Relaxed surfaces of UB6O12 (Pc)

Miller indices refer to the conventional cell with roughly a = 6.5 Å, b = 12.8 Å, c = 6.5 Å, beta = 120.0°. A slab's termination, or an adsorbate's site, needn't be the most stable one. Unless it was free, the lattice is the bulk crystal's, which may come from another functional.

A (010) slab (12 B, 24 O and 2 U atoms), relaxed in r2SCAN:
38
Lattice="6.4654 0 0 3.1676 5.698 0 0 0 27.2866" pbc="T T F"
O 5.023 2.905 7.731
O 4.333 5.597 9.325
O 7.473 2.266 9.427
B 1.778 1.142 9.492
O 3.14 1.187 9.538
U 5.01 2.995 9.482
O 2.748 3.984 9.514
B 2.999 5.325 9.557
O 6.877 4.485 9.689
O 5.349 0.555 9.814
B 7.915 3.509 10.09
B 3.94 0.132 10.224
O 4.935 3.091 11.229
O 8.035 3.381 11.487
O 3.831 0.182 11.625
O 1.666 1.065 11.946
B 2.754 0.33 12.422
B 1.429 2.371 12.366
O 7.541 2.618 13.642
O 5.892 5.467 13.645
B 7.57 3.179 14.865
B 6.246 5.22 14.921
O 6.483 3.914 15.341
O 2.182 3.031 15.662
O 3.218 0.532 15.8
O 6.584 0.242 16.058
B 2.291 2.981 17.062
B 3.098 0.66 17.197
O 3.7 3.404 17.472
O 2.061 1.636 17.597
B 4.647 2.476 17.73
O 7.956 4.036 17.748
U 0.193 0.146 17.805
O 4.396 1.135 17.773
B 6.595 3.991 17.795
O 5.825 5.115 17.859
O 5.982 2.748 17.961
O 0.206 0.056 19.556
